Relaxed structures: Pnnm NiSb2(010) on I41/a BaWO4(001)

6 cells of NiSb2(010) on 4 of BaWO4(001), with [001] along [110]; the film is strained by +3.1% and +2.2% in the plane and −1.6% along its normal. The learned potential PET-MAD placed the film on the substrate, for up to three pairs of terminations. DFT then relaxed up to 6 Å on each side of the interface, with the rest of the substrate held and the rest of the film rigid, and the same atoms of each slab alone.

The interface (24 Ba, 24 Ni, 96 O, 48 Sb and 24 W atoms), relaxed in r2SCAN+rVV10:
216
Lattice="5.609 5.609 0 -11.2181 11.2181 0 0 0 44.8" pbc="T T F"
O -1.224 2.014 7.05
O 1.208 3.602 7.049
O -6.833 7.623 7.05
O -1.224 7.623 7.05
O -4.401 9.211 7.049
O 1.208 9.211 7.049
O -6.833 13.232 7.05
O -4.401 14.82 7.049
Ba -2.804 5.607 7.97
Ba 2.805 5.607 7.97
Ba -8.413 11.217 7.97
Ba -2.804 11.217 7.97
W -0.004 2.802 8.055
W -5.613 8.411 8.055
W -0.004 8.411 8.055
W -5.613 14.021 8.055
O 0.81 1.493 8.989
O -0.814 4.106 9
O -4.799 7.102 8.989
O 0.81 7.102 8.989
O -6.423 9.715 9
O -0.814 9.715 9
O -4.799 12.711 8.989
O -6.423 15.324 9
O -3.533 4.098 10.124
O 2.076 4.098 10.124
O -2.076 7.116 10.125
O 3.533 7.116 10.125
O -9.142 9.707 10.124
O -3.533 9.707 10.124
O -7.685 12.725 10.125
O -2.076 12.725 10.125
Ba 0.001 0 11.112
W -2.804 2.803 11.113
W 2.805 2.803 11.113
Ba -5.608 5.609 11.112
Ba 0.001 5.609 11.112
W -8.413 8.412 11.113
W -2.804 8.412 11.113
Ba -5.608 11.218 11.112
O 1.509 2.088 12.111
O -1.509 3.521 12.111
O -4.1 7.697 12.111
O 1.509 7.697 12.111
O -7.118 9.13 12.111
O -1.509 9.13 12.111
O -4.1 13.306 12.111
O -7.118 14.739 12.111
O -4.1 4.892 13.251
O 1.509 4.892 13.251
O -1.509 6.326 13.251
O 4.1 6.326 13.251
O -9.709 10.501 13.251
O -4.1 10.501 13.251
O -7.118 11.935 13.251
O -1.509 11.935 13.251
Ba 0 2.804 14.251
W -2.804 5.609 14.251
W 2.804 5.609 14.251
Ba -5.609 8.414 14.251
Ba 0 8.414 14.251
W -8.414 11.218 14.251
W -2.804 11.218 14.251
Ba -5.609 14.023 14.251
O -2.088 4.314 15.251
O 3.521 4.314 15.251
O -3.521 6.904 15.251
O 2.088 6.904 15.251
O -7.697 9.923 15.251
O -2.088 9.923 15.251
O -9.13 12.514 15.251
O -3.521 12.514 15.251
O -0.717 1.295 16.391
O 0.717 4.314 16.391
O -6.326 6.904 16.391
O -0.717 6.904 16.391
O -4.892 9.923 16.391
O 0.717 9.923 16.391
O -6.326 12.514 16.391
O -4.892 15.532 16.391
W 0 0 17.391
Ba -2.804 2.804 17.391
Ba 2.804 2.804 17.391
W -5.609 5.609 17.391
W 0 5.609 17.391
Ba -8.414 8.414 17.391
Ba -2.805 8.414 17.391
W -5.609 11.218 17.391
O -1.295 4.892 18.391
O 4.314 4.892 18.391
O -4.314 6.326 18.391
O 1.295 6.326 18.391
O -6.904 10.501 18.391
O -1.295 10.501 18.391
O -9.923 11.935 18.391
O -4.314 11.935 18.391
O -1.295 2.088 19.531
O 1.295 3.521 19.531
O -6.905 7.697 19.531
O -1.295 7.697 19.531
O -4.314 9.13 19.531
O 1.295 9.13 19.531
O -6.905 13.306 19.531
O -4.314 14.739 19.531
W 0 2.807 20.536
Ba -2.784 5.613 20.464
Ba 2.821 5.621 20.547
W -5.61 8.415 20.533
W 0 8.414 20.532
Ba -8.436 11.216 20.548
Ba -2.824 11.21 20.482
W -5.611 14.027 20.534
O 0.701 1.51 21.547
O -0.727 4.088 21.54
O -4.84 7.146 21.531
O 0.741 7.114 21.509
O -6.349 9.718 21.511
O -0.783 9.688 21.516
O -4.876 12.749 21.544
O -6.306 15.327 21.54
O -3.684 4.103 22.397
O -1.961 7.095 22.504
O -1.944 12.729 22.458
O -3.636 9.707 22.569
O 2.022 4.125 22.651
O -7.637 12.722 22.652
O 3.538 7.122 22.764
O -9.152 9.72 22.771
W -2.811 8.367 23.44
W -2.892 2.938 23.511
W -8.318 8.325 23.546
W 2.8 2.816 23.608
Ba -0.016 11.174 23.62
Ba 0.061 5.699 23.711
Ba -5.635 11.184 23.672
Ba -0.011 0.021 23.778
O -1.758 3.89 24.479
O -3.99 7.541 24.485
O 1.398 7.975 24.535
O -1.605 9.101 24.489
O 1.549 2.08 24.625
O -7.015 8.948 24.552
O -3.849 13.016 24.563
O -7.178 14.793 24.611
Sb 2.833 6.368 26.84
Sb -7.594 11.162 26.823
Sb -4.769 13.958 26.948
Sb 0.011 3.552 26.96
Sb -0.956 10.195 27.146
Sb -3.755 7.409 27.174
Ni 0.594 5.803 27.845
Ni -2.241 2.993 27.886
Ni -9.766 10.549 27.867
Ni -6.974 13.347 27.896
Ni -6.024 6.861 27.993
Ni -3.224 9.662 28.006
Sb -1.873 5.461 28.446
Sb 0.908 8.262 28.405
Sb -5.771 9.388 28.399
Sb -2.929 12.164 28.421
Sb -9.419 12.994 28.435
Sb 4.578 4.62 28.452
Sb -1.332 2.076 29.992
Sb 1.471 4.88 29.973
Sb -5.09 5.822 30.027
Sb -2.278 8.628 30.048
Sb -8.843 9.59 29.972
Sb -6.028 12.396 29.973
Ni 1.074 2.474 30.834
Ni 3.877 5.286 30.836
Ni -2.653 6.199 30.818
Ni 0.151 8.997 30.816
Ni -6.436 9.995 30.813
Ni -3.624 12.793 30.822
Sb -3.023 3.765 31.639
Sb -0.212 6.559 31.634
Sb -6.8 7.553 31.637
Sb -4.002 10.356 31.642
Sb -10.522 11.264 31.654
Sb -7.718 14.074 31.652
Sb 0.216 3.327 33.039
Sb 3.02 6.131 33.039
Sb -3.523 7.066 33.039
Sb -0.719 9.871 33.039
Sb -7.263 10.806 33.039
Sb -4.458 13.61 33.039
Ni -2.214 2.952 33.863
Ni 0.591 5.756 33.863
Ni -5.953 6.691 33.863
Ni -3.149 9.495 33.863
Ni -9.693 10.43 33.863
Ni -6.888 13.235 33.863
Sb -1.831 5.375 34.675
Sb 0.973 8.18 34.675
Sb -5.57 9.114 34.675
Sb -2.766 11.919 34.675
Sb -9.31 12.854 34.675
Sb -6.505 15.658 34.675
Sb -1.517 2.249 36.271
Sb 1.288 5.053 36.271
Sb -5.256 5.988 36.271
Sb -2.452 8.793 36.271
Sb -8.995 9.727 36.271
Sb -6.191 12.532 36.271
Ni 0.993 2.541 36.767
Ni 3.798 5.345 36.767
Ni -2.746 6.28 36.767
Ni 0.058 9.084 36.767
Ni -6.485 10.019 36.767
Ni -3.681 12.824 36.767
Sb -3.313 4.044 37.779
Sb -0.509 6.849 37.779
Sb -7.053 7.784 37.779
Sb -4.248 10.588 37.779
Sb -10.792 11.523 37.779
Sb -7.988 14.327 37.779

The strained slab of Pnnm NiSb2(010) alone (24 Ni and 48 Sb atoms), relaxed in r2SCAN+rVV10:
72
Lattice="5.609 5.609 0 -11.2181 11.2181 0 0 0 24" pbc="T T F"
Sb -0.084 3.662 6.614
Sb 2.72 6.467 6.614
Sb -3.824 7.402 6.615
Sb -1.019 10.206 6.615
Sb -7.563 11.141 6.614
Sb -4.758 13.946 6.615
Ni -2.307 3.081 7.594
Ni 0.498 5.885 7.594
Ni -6.046 6.82 7.594
Ni -3.242 9.625 7.594
Ni -9.786 10.559 7.594
Ni -6.981 13.364 7.594
Sb 1.742 1.837 8.086
Sb 4.546 4.641 8.087
Sb -1.998 5.576 8.086
Sb 0.807 8.381 8.087
Sb -5.737 9.316 8.086
Sb -2.932 12.12 8.087
Sb -1.343 2.118 9.651
Sb 1.462 4.923 9.651
Sb -5.082 5.857 9.651
Sb -2.277 8.662 9.651
Sb -8.821 9.597 9.651
Sb -6.017 12.401 9.651
Ni 1.064 2.516 10.49
Ni 3.869 5.321 10.491
Ni -2.675 6.255 10.49
Ni 0.13 9.06 10.491
Ni -6.414 9.995 10.49
Ni -3.61 12.799 10.491
Sb -3.045 3.821 11.312
Sb -0.24 6.625 11.312
Sb -6.784 7.56 11.312
Sb -3.98 10.365 11.312
Sb -10.523 11.3 11.312
Sb -7.719 14.104 11.312
Sb 0.221 3.361 12.703
Sb 3.026 6.165 12.703
Sb -3.518 7.1 12.703
Sb -0.713 9.905 12.703
Sb -7.257 10.839 12.703
Sb -4.453 13.644 12.703
Ni -2.208 2.985 13.528
Ni 0.596 5.79 13.528
Ni -5.948 6.725 13.528
Ni -3.143 9.529 13.528
Ni -9.687 10.464 13.528
Ni -6.883 13.269 13.528
Sb -1.826 5.409 14.339
Sb 0.979 8.213 14.339
Sb -5.565 9.148 14.339
Sb -2.76 11.953 14.339
Sb -9.304 12.888 14.339
Sb -6.5 15.692 14.339
Sb -1.511 2.283 15.936
Sb 1.293 5.087 15.936
Sb -5.251 6.022 15.936
Sb -2.446 8.826 15.936
Sb -8.99 9.761 15.936
Sb -6.186 12.566 15.936
Ni 0.999 2.574 16.431
Ni 3.803 5.379 16.431
Ni -2.741 6.314 16.431
Ni 0.064 9.118 16.431
Ni -6.48 10.053 16.431
Ni -3.675 12.858 16.431
Sb -3.308 4.078 17.443
Sb -0.503 6.882 17.443
Sb -7.047 7.817 17.443
Sb -4.243 10.622 17.443
Sb -10.787 11.557 17.443
Sb -7.982 14.361 17.443
